Relaxed crystal structures

Na4PtO4 (C2/m), relaxed in r2SCAN:
{"group": "C2/m", "cell": {"a": 10.732, "b": 3.242, "c": 7.87, "beta": 121.27}, "sites": [["Na", "4i", 0.2023, 0, 0.8246], ["Na", "4i", 0.369, 0, 0.6042], ["Pt", "2a", 0, 0, 0], ["O", "4i", 0.1985, 0, 0.2699], ["O", "4i", 0.4304, 0, 0.0954]]}

NaMnO2 (C2/m), relaxed in r2SCAN:
{"group": "C2/m", "cell": {"a": 5.685, "b": 2.85, "c": 5.776, "beta": 113.48}, "sites": [["Mn", "2a", 0, 0, 0], ["Na", "2d", 0, 0.5, 0.5], ["O", "4i", 0.2959, 0, 0.7939]]}

Na4OsO5 (I4/m), relaxed in r2SCAN:
{"group": "I4/m", "cell": {"a": 7.42, "c": 4.315}, "sites": [["Os", "2a", 0, 0, 0], ["O", "2b", 0, 0, 0.5], ["O", "8h", 0.2443, 0.0718, 0], ["Na", "8h", 0.2012, 0.3908, 0]]}

Na2CoO3 (Cmc21), relaxed in r2SCAN:
{"group": "Cmc2_1", "cell": {"a": 10.71, "b": 6.22, "c": 5.034}, "sites": [["Na", "8b", 0.1634, 0.331, 0.01], ["Co", "4a", 0, 0.1642, 0.5474], ["O", "8b", 0.138, 0.3038, 0.479], ["O", "4a", 0, 0.1018, 0.8993]]}

Na4Fe2O5 (C2/m), relaxed in r2SCAN:
{"group": "C2/m", "cell": {"a": 18.752, "b": 3.154, "c": 5.544, "beta": 111.71}, "sites": [["Fe", "4i", 0.0973, 0, 0.9776], ["O", "2a", 0, 0, 0], ["O", "4i", 0.1667, 0, 0.3067], ["O", "4i", 0.5999, 0, 0.7724], ["Na", "4i", 0.0649, 0, 0.4294], ["Na", "4i", 0.7072, 0, 0.6229]]}

Na2CoO3 (Cmcm), relaxed in r2SCAN:
{"group": "Cmcm", "cell": {"a": 9.451, "b": 6.462, "c": 6.158}, "sites": [["Na", "8e", 0.2549, 0, 0], ["Co", "4c", 0, 0.1492, 0.25], ["O", "8g", 0.1646, 0.2719, 0.25], ["O", "4a", 0, 0, 0]]}

Na2CoO3 (Cmme), relaxed in r2SCAN:
{"group": "Cmme", "cell": {"a": 9.527, "b": 6.142, "c": 6.464}, "sites": [["Na", "4a", 0.25, 0, 0], ["Na", "4b", 0.25, 0, 0.5], ["Co", "4g", 0, 0.25, 0.1507], ["O", "8n", 0.1647, 0.25, 0.2688], ["O", "4c", 0, 0, 0]]}

Na2CoO3 (Cmcm), relaxed in HSE06:
{"group": "Cmcm", "cell": {"a": 9.529, "b": 6.502, "c": 6.154}, "sites": [["Na", "8e", 0.2549, 0, 0], ["Co", "4c", 0, 0.1492, 0.25], ["O", "8g", 0.1606, 0.275, 0.25], ["O", "4a", 0, 0, 0]]}

Na2FeO3 (Cmcm), relaxed in r2SCAN:
{"group": "Cmcm", "cell": {"a": 9.576, "b": 6.1, "c": 6.315}, "sites": [["Na", "8e", 0.2575, 0, 0], ["Fe", "4c", 0, 0.1421, 0.25], ["O", "8g", 0.1682, 0.2502, 0.25], ["O", "4a", 0, 0, 0]]}

Na2CoO3 (Cc), relaxed in r2SCAN:
{"group": "Cc", "cell": {"a": 5.47, "b": 9.999, "c": 5.209, "beta": 106.09}, "sites": [["Na", "4a", -0.0061, 0.4114, 0.2353], ["Na", "4a", 0, 0.7463, 0.25], ["Co", "4a", 0.0215, 0.0626, 0.2578], ["O", "4a", 0.1543, 0.2078, 0.4028], ["O", "4a", 0.8097, 0.0435, 0.5013], ["O", "4a", 0.2144, 0.0739, 0.01]]}

Na2CoO3 (C2/m), relaxed in r2SCAN:
{"group": "C2/m", "cell": {"a": 5.142, "b": 8.855, "c": 5.571, "beta": 108.9}, "sites": [["Co", "4g", 0, 0.1718, 0], ["Na", "2b", 0, 0.5, 0], ["Na", "2c", 0, 0, 0.5], ["Na", "4h", 0, 0.3443, 0.5], ["O", "4i", 0.1892, 0, 0.1969], ["O", "8j", 0.2506, 0.3079, 0.1984]]}

Na2CoO3 (C2/m), relaxed in HSE06:
{"group": "C2/m", "cell": {"a": 5.121, "b": 8.849, "c": 5.6, "beta": 108.83}, "sites": [["Co", "4g", 0, 0.1705, 0], ["Na", "2b", 0, 0.5, 0], ["Na", "2c", 0, 0, 0.5], ["Na", "4h", 0, 0.3435, 0.5], ["O", "4i", 0.1861, 0, 0.1961], ["O", "8j", 0.2525, 0.3074, 0.1959]]}
